Relaxed surfaces of TiPtSi (Pnma)

Miller indices refer to the conventional cell with roughly a = 6.3 Å, b = 3.8 Å, c = 7.3 Å. A slab's termination, or an adsorbate's site, needn't be the most stable one. Unless it was free, the lattice is the bulk crystal's, which may come from another functional.

A (210) slab (20 Pt, 20 Si and 20 Ti atoms), relaxed in r2SCAN:
60
Lattice="7.3462 0 0 0 9.8934 0 0 0 25.7354" pbc="T T F"
Si 0.884 0.284 7.326
Si 2.789 5.23 7.326
Ti 2.342 2.687 7.676
Ti 1.331 7.633 7.676
Pt 0.532 4.825 7.97
Pt 3.141 9.772 7.97
Pt 6.945 2.126 8.172
Pt 4.074 7.073 8.172
Si 4.62 1.719 8.409
Si 6.4 6.665 8.409
Ti 4.987 4.322 8.468
Ti 6.032 9.269 8.468
Si 0.885 3.256 9.828
Si 2.788 8.203 9.828
Ti 1.301 0.617 9.992
Ti 2.372 5.564 9.992
Pt 3.207 2.748 10.282
Pt 0.466 7.694 10.282
Pt 4.185 0.127 10.588
Pt 6.834 5.074 10.588
Ti 6.034 2.271 10.884
Ti 4.985 7.218 10.884
Si 4.56 4.603 11.073
Si 6.459 9.549 11.073
Si 2.776 1.198 12.23
Si 0.897 6.145 12.23
Ti 1.287 3.526 12.389
Ti 2.387 8.473 12.389
Pt 0.485 0.747 12.751
Pt 3.188 5.694 12.751
Pt 4.158 3.029 12.985
Pt 6.861 7.976 12.985
Ti 4.96 0.25 13.347
Ti 6.06 5.197 13.347
Si 6.449 2.578 13.505
Si 4.571 7.525 13.505
Si 2.786 4.12 14.662
Si 0.887 9.067 14.662
Ti 2.361 1.505 14.851
Ti 1.312 6.452 14.851
Pt 0.512 3.649 15.148
Pt 3.161 8.596 15.148
Pt 6.88 1.029 15.454
Pt 4.139 5.975 15.454
Ti 4.974 3.159 15.743
Ti 6.045 8.106 15.743
Si 4.559 0.52 15.908
Si 6.461 5.467 15.908
Si 0.947 2.057 17.327
Ti 2.359 4.401 17.267
Si 2.726 7.004 17.327
Ti 1.314 9.347 17.267
Pt 3.272 1.65 17.563
Pt 0.401 6.597 17.563
Pt 6.814 3.898 17.765
Pt 4.205 8.845 17.765
Ti 6.015 1.089 18.059
Ti 5.004 6.036 18.059
Si 4.557 3.493 18.409
Si 6.462 8.439 18.409

A (112) slab (20 Pt, 20 Si and 20 Ti atoms), relaxed in r2SCAN:
60
Lattice="7.398 0 0 -3.5097 9.8173 0 0 0 25.7448" pbc="T T F"
Si -0.764 4.65 7.327
Si 2.276 2.114 7.444
Pt 0.701 6.589 7.59
Ti 4.241 3.914 7.859
Ti 2.696 8.796 8.021
Pt -2.092 9.806 8.008
Pt 4.373 1.105 8.07
Ti -0.51 2.124 8.254
Si 0.058 8.684 8.328
Si 2.953 6.136 8.38
Ti -1.971 6.771 8.397
Pt 1.492 4.081 8.479
Pt -1.076 4.49 9.799
Si 0.105 0.055 9.944
Si 4.825 2.55 9.908
Ti 2.276 1.772 10.171
Ti 0.836 6.645 10.213
Pt 3.54 7.513 10.369
Pt -1.223 8.706 10.462
Ti 1.459 9.645 10.581
Ti 3.516 4.703 10.685
Si 1.046 3.97 10.92
Pt -0.447 2.044 11.1
Si -1.705 6.41 11.068
Pt 4.344 2.294 12.229
Si 2.86 0.361 12.279
Si 2.081 7.725 12.298
Ti -3.182 9.44 12.606
Ti -1.115 4.431 12.689
Pt 1.622 5.396 12.774
Pt 4.211 6.581 12.971
Ti 1.616 2.538 13.138
Ti -0.45 7.547 13.055
Si 3.751 4.253 13.447
Si 6.482 1.799 13.465
Pt 1.488 9.683 13.516
Pt 2.391 0.116 14.644
Si 0.14 5.568 14.677
Si -2.612 8.008 14.825
Ti 2.316 7.274 15.06
Ti 4.374 2.333 15.163
Pt -0.342 3.272 15.282
Pt 2.292 4.465 15.376
Ti 4.996 5.333 15.531
Ti 7.067 0.388 15.574
Si 1.839 2.105 15.801
Si 1.008 9.427 15.837
Pt -0.49 7.487 15.945
Ti 0.406 5.206 17.348
Pt 4.341 7.896 17.266
Si 5.774 3.294 17.417
Si 2.879 5.841 17.365
Ti 2.455 0.036 17.49
Pt 4.969 1.055 17.675
Pt 0.526 2.171 17.737
Ti 3.136 3.181 17.724
Ti 1.592 8.063 17.886
Pt 5.132 5.388 18.155
Si 7.067 0.046 18.3
Si -0.802 7.327 18.418

A (100) slab (8 Pt, 8 Si and 8 Ti atoms), relaxed in r2SCAN:
24
Lattice="3.7925 0 0 0 7.3462 0 0 0 27.0644" pbc="T T F"
Ti 0.948 5.927 7.686
Pt 0.948 3.194 8.391
Si 2.844 4.574 8.601
Si 0.948 0.896 8.698
Pt 2.844 6.904 9.41
Ti 2.844 2.323 10.185
Ti 0.948 4.959 10.532
Pt 0.948 0.469 11.312
Si 2.844 6.443 11.887
Si 0.948 2.761 12.003
Pt 2.844 4.158 12.581
Ti 2.844 1.281 13.361
Ti 0.948 6.066 13.704
Pt 0.948 3.188 14.484
Si 2.844 4.585 15.062
Si 0.948 0.903 15.177
Pt 2.844 6.877 15.752
Ti 2.844 2.387 16.533
Ti 0.948 5.023 16.879
Pt 0.948 0.442 17.655
Si 2.844 6.45 18.367
Si 0.948 2.772 18.463
Pt 2.844 4.152 18.673
Ti 2.844 1.419 19.378

A (101) slab (12 Pt, 12 Si and 12 Ti atoms), relaxed in r2SCAN:
36
Lattice="3.7925 0 0 0 9.7115 0 0 0 27.8242" pbc="T T F"
Si 0.948 7.346 7.288
Ti 2.844 9.261 7.565
Ti 0.948 4.626 7.882
Si 0.948 1.186 8.22
Pt 2.844 2.59 8.194
Pt 2.844 6.65 8.659
Pt 0.948 8.654 9.505
Si 2.844 4.489 9.707
Pt 0.948 3.05 10.209
Ti 2.844 0.877 10.501
Ti 0.948 5.951 10.795
Si 2.844 7.969 10.843
Si 0.948 1.744 12.166
Ti 2.844 3.773 12.242
Ti 0.948 8.862 12.462
Pt 2.844 6.698 12.868
Si 0.948 5.252 13.348
Pt 2.844 1.092 13.507
Pt 0.948 3.063 14.317
Si 2.844 8.614 14.476
Pt 0.948 7.168 14.956
Ti 2.844 5.004 15.363
Ti 0.948 0.382 15.582
Si 2.844 2.41 15.658
Si 0.948 5.897 16.981
Ti 2.844 7.916 17.029
Ti 0.948 3.278 17.323
Pt 2.844 1.104 17.616
Si 0.948 9.378 18.117
Pt 2.844 5.212 18.319
Pt 0.948 7.216 19.165
Pt 0.948 1.565 19.63
Si 2.844 2.969 19.604
Ti 2.844 9.24 19.942
Ti 0.948 4.605 20.259
Si 2.844 6.52 20.536
